Relaxed structures from a DFT study of the aqueous equilibrium [MoO3(OH)]⁻ + C2H5NO2 ⇌ [MoO3(C2H4NO2)]⁻ + H2O; ligand, in any protonation state: acetohydroxamate

They can include metastable forms and fragments. Learned potentials proposed many of the starting structures.

A dissolved species (2 C, 4 H, 1 Mo, 1 N and 5 O atoms, charge -1, singlet), relaxed in B3LYP-D4 in a continuum of water:
13
pbc="F F F"
Mo 0.639 2.115 0.586
C -0.764 -1.813 -1.107
C -0.252 -0.646 -0.333
O -0.187 0.527 -0.81
N 0.164 -0.799 0.91
O 0.618 0.3 1.569
H -0.734 -2.737 -0.514
H -1.8 -1.607 -1.419
H -0.154 -1.935 -2.014
O 1.287 2.775 2.061
O 1.825 2.471 -0.637
O -0.813 3.023 0.275
H 0.171 -1.675 1.433

A dissolved species (2 C, 6 H, 1 Mo, 1 N and 6 O atoms, charge -1, singlet), relaxed in B3LYP-D4 in a continuum of water:
16
pbc="F F F"
Mo -1.959 0.156 0.757
C 2.454 0.533 0.085
C 0.964 0.484 0.036
O 0.258 0.125 1.034
N 0.322 0.811 -1.067
O -1.029 0.733 -1.078
H 2.765 1.22 0.887
H 2.878 0.866 -0.872
H 2.837 -0.47 0.329
O -2.026 -0.929 2.126
O -2.138 1.746 1.441
O -3.42 -0.121 -0.154
O -1.242 -2.017 -0.352
H 0.777 1.082 -1.939
H -0.429 -2.363 0.048
H -1.01 -1.858 -1.281

A dissolved species with 12 outer waters (2 C, 28 H, 1 Mo, 1 N and 17 O atoms, charge -1, singlet), relaxed in B3LYP-D4 in a continuum of water:
49
pbc="F F F"
Mo -0.726 1.159 1.301
C 1.161 1.672 -2.731
C 0.635 1.248 -1.405
O -0.171 1.959 -0.721
N 0.977 0.095 -0.88
O 0.435 -0.217 0.33
H 1.664 2.645 -2.622
H 1.861 0.934 -3.141
H 0.313 1.802 -3.421
O 0.005 2.591 1.97
O -0.776 0.009 2.617
O -2.387 1.47 0.901
H 1.666 -0.591 -1.231
O 2.949 2.016 1.305
H 2.036 2.214 1.578
H 3.034 1.036 1.369
O 0.225 -2.959 0.096
H -0.545 -3.029 -0.522
H 0.225 -2.009 0.349
O -1.683 3.988 -1.702
H -1.3 4.443 -2.467
H -1.029 3.292 -1.455
O 1.447 -1.524 3.345
H 0.685 -0.94 3.137
H 1.103 -2.426 3.164
O -3.357 1.662 -1.678
H -3.106 1.55 -0.733
H -2.924 2.508 -1.914
O 2.663 -2.138 -0.91
H 3.188 -2.663 -1.532
H 1.881 -2.687 -0.669
O -2.079 -0.464 -2.85
H -1.235 -0.145 -3.202
H -2.507 0.328 -2.434
O 0.157 -3.914 2.614
H 0.414 -4.842 2.716
H 0.176 -3.721 1.641
O -1.055 5.03 0.926
H -1.315 4.781 0.016
H -0.676 4.207 1.299
O 3.379 -0.753 1.518
H 2.691 -1.072 2.152
H 3.201 -1.241 0.689
O -1.955 -2.881 -1.556
H -1.985 -2.001 -2.009
H -2.002 -3.533 -2.271
O -2.176 -2.366 3.097
H -1.736 -1.507 2.92
H -1.449 -3.016 3.006

A dissolved species with 12 outer waters (2 C, 28 H, 1 Mo, 1 N and 17 O atoms, charge -1, singlet), relaxed in B3LYP-D4 in a continuum of water:
49
pbc="F F F"
Mo -1.305 -0.671 0.436
C 2.439 1.247 -1.117
C 1.347 0.392 -0.576
O 0.147 0.807 -0.448
N 1.571 -0.849 -0.213
O 0.504 -1.556 0.244
H 2.514 2.164 -0.514
H 3.401 0.719 -1.116
H 2.179 1.541 -2.146
O -1.571 0.455 1.742
O -1.872 -2.202 1.024
O -2.345 -0.277 -0.922
H 2.469 -1.381 -0.195
O 0.614 0.255 3.592
H 1.107 1.048 3.274
H -0.194 0.254 3.04
O -3.31 2.338 -1.322
H -3.05 1.416 -1.105
H -2.461 2.826 -1.254
O 1.895 -4.782 0.514
H 1.447 -5.006 -0.316
H 1.171 -4.487 1.124
O 1.958 -2.077 3.215
H 2.511 -1.982 2.425
H 1.5 -1.202 3.317
O -3.389 1.567 -4.021
H -2.507 1.137 -3.991
H -3.451 1.975 -3.126
O 1.727 2.583 2.57
H 2.23 2.391 1.765
H 0.831 2.867 2.252
O -1.003 0.178 -3.382
H -1.411 -0.005 -2.509
H -0.266 0.773 -3.178
O 3.607 -2.689 0.037
H 4.189 -2.601 0.807
H 3.021 -3.463 0.238
O 0.048 -3.879 2.343
H 0.682 -3.214 2.707
H -0.64 -3.342 1.899
O -0.845 3.158 1.822
H -1.169 2.23 1.804
H -0.812 3.411 0.875
O -4.391 -0.849 -2.773
H -4.191 -0.062 -3.321
H -3.727 -0.779 -2.056
O -0.724 3.33 -0.975
H -0.303 2.439 -0.914
H -0.171 3.851 -1.576

A dissolved species with 12 outer waters (2 C, 30 H, 1 Mo, 1 N and 18 O atoms, charge -1, singlet), relaxed in B3LYP-D4 in a continuum of water:
52
pbc="F F F"
Mo -0.192 -0.922 1.32
C 3.76 0.976 0.49
C 2.334 0.555 0.578
O 1.9 -0.193 1.522
N 1.467 0.937 -0.33
O 0.189 0.509 -0.212
H 4.033 1.513 1.411
H 3.935 1.623 -0.38
H 4.394 0.08 0.42
O 0.274 -2.271 2.299
O -0.758 0.266 2.476
O -1.648 -1.413 0.447
O 0.956 -2.154 -0.339
H 1.694 1.421 -1.21
H 1.879 -2.45 -0.137
H 0.968 -1.782 -1.251
O 3.673 -1.889 2.736
H 4.509 -1.43 2.91
H 3.057 -1.188 2.421
O -3.913 0.154 0.064
H -3.822 0.424 -0.876
H -3.151 -0.451 0.211
O 0.693 -1.143 -2.93
H 0.956 -1.756 -3.632
H -0.292 -1.268 -2.818
O -2.652 2.099 1.586
H -3.185 1.491 1.019
H -1.94 1.515 1.928
O -4.124 3.092 3.666
H -3.585 2.74 2.912
H -3.839 4.013 3.76
O 0.759 2.557 2.981
H 0.247 1.736 2.81
H 1.684 2.278 2.91
O 3.46 -3.055 0.252
H 3.649 -2.676 1.145
H 4.122 -2.658 -0.334
O -3.288 0.876 -2.568
H -2.531 1.497 -2.39
H -3.808 1.267 -3.286
O -1.143 2.314 -1.818
H -0.413 2.232 -2.468
H -0.842 1.704 -1.107
O -1.895 -1.517 -2.343
H -1.815 -1.521 -1.363
H -2.431 -0.715 -2.536
O 1.228 1.541 -3.121
H 1.768 1.792 -3.884
H 1.076 0.566 -3.199
O -2.423 -4.053 0.369
H -2.838 -4.154 -0.5
H -2.137 -3.109 0.391

A dissolved species with 12 outer waters (2 C, 30 H, 1 Mo, 1 N and 18 O atoms, charge -1, singlet), relaxed in B3LYP-D4 in a continuum of water:
52
pbc="F F F"
Mo -0.495 -0.266 1.175
C 3.9 0.368 0.815
C 2.414 0.329 0.698
O 1.661 -0.022 1.664
N 1.829 0.663 -0.433
O 0.477 0.609 -0.479
H 4.177 1.069 1.617
H 4.371 0.68 -0.126
H 4.265 -0.631 1.099
O -0.538 -1.414 2.503
O -0.921 1.254 1.937
O -1.87 -0.624 0.158
O 0.489 -2.093 0.052
H 2.285 0.825 -1.343
H 1.291 -2.504 0.46
H 0.675 -1.978 -0.913
O 0.805 -1.818 -2.668
H -0.114 -1.532 -2.842
H 1.342 -1.026 -2.891
O -4.068 0.992 -0.285
H -3.683 1.843 0.018
H -3.342 0.352 -0.108
O -1.819 -0.711 -2.632
H -2.712 -0.371 -2.873
H -1.811 -0.679 -1.648
O 0.171 2.047 4.343
H -0.208 1.774 3.476
H 0.779 2.769 4.125
O 1.498 -2.706 3.756
H 2.009 -2.062 4.27
H 0.752 -2.186 3.366
O 2.043 0.665 -3.227
H 2.624 0.838 -3.982
H 1.163 1.067 -3.457
O -0.499 1.558 -3.621
H -0.607 2.198 -2.882
H -0.948 0.745 -3.289
O 2.597 -3.283 1.312
H 2.304 -3.09 2.239
H 3.412 -2.771 1.196
O -2.507 3.095 0.695
H -1.945 2.49 1.242
H -2.753 3.828 1.278
O -4.279 0.536 -2.972
H -4.125 1.353 -3.47
H -4.25 0.807 -2.018
O -1.625 -3.947 2.289
H -1.094 -4.48 2.899
H -1.232 -3.046 2.349
O -0.493 3.05 -1.269
H -1.262 3.23 -0.688
H -0.13 2.206 -0.912
